Relaxed structures from a DFT study of the gas-phase abstraction Al(CH3)3 + OH → Al(CH2)(CH3)2 + H2O

They can include metastable forms and fragments. Learned potentials proposed many of the starting structures.

The reactants' complex (1 Al, 3 C, 10 H and 1 O atoms, doublet), relaxed in ωB97X-D3(BJ):
15
pbc="F F F"
Al 0.618 0.05 0.064
C 0.475 -1.085 -1.528
H -0.408 -0.831 -2.14
H 1.361 -0.949 -2.175
H 0.416 -2.16 -1.287
C 0.272 1.974 0.048
H -0.592 2.246 -0.581
H 0.097 2.371 1.061
H 1.148 2.51 -0.36
C -1.62 -0.532 0.975
H -1.494 -1.617 0.941
H -1.467 -0.016 1.927
H -2.216 -0.047 0.198
O 1.525 -0.514 1.413
H 1.886 -1.402 1.446
